Relaxed structures: P63mc CdSe(10-10) on P-421m BaS3(100)

1 cell of CdSe(10-10) on 1 of BaS3(100), with [1-210] along [001]; the film is strained by −2.5% and −3.8% in the plane and +3.5% along its normal. The learned potential PET-MAD placed the film on the substrate, for up to three pairs of terminations. DFT then relaxed up to 6 Å on each side of the interface, with the rest of the substrate held and the rest of the film rigid, and the same atoms of each slab alone.

The strained slab of P63mc CdSe(10-10) alone (12 Cd and 12 Se atoms), relaxed in r2SCAN+rVV10:
24
Lattice="4.1638 0 0 0 6.8689 0 0 0 34.56" pbc="T T F"
Se 2.15 0.647 6.636
Cd 2.153 2.97 7.58
Cd 0.07 0.07 8.108
Se 0.07 4.271 8.374
Se 0.068 0.808 10.694
Cd 0.07 3.42 10.873
Cd 2.151 0.061 12.118
Se 2.151 4.305 12.171
Se 2.151 0.873 14.627
Cd 2.151 3.496 14.68
Cd 0.069 0.061 15.999
Se 0.069 4.305 16.053
Se 0.069 0.873 18.508
Cd 0.069 3.496 18.562
Cd 2.151 0.061 19.881
Se 2.151 4.305 19.934
Se 2.151 0.873 22.39
Cd 2.151 3.496 22.443
Cd 0.07 6.858 23.688
Se 0.068 4.243 23.867
Se 0.071 0.833 26.192
Cd 0.073 3.503 26.451
Cd 2.153 6.397 26.98
Se 2.155 4.075 27.924
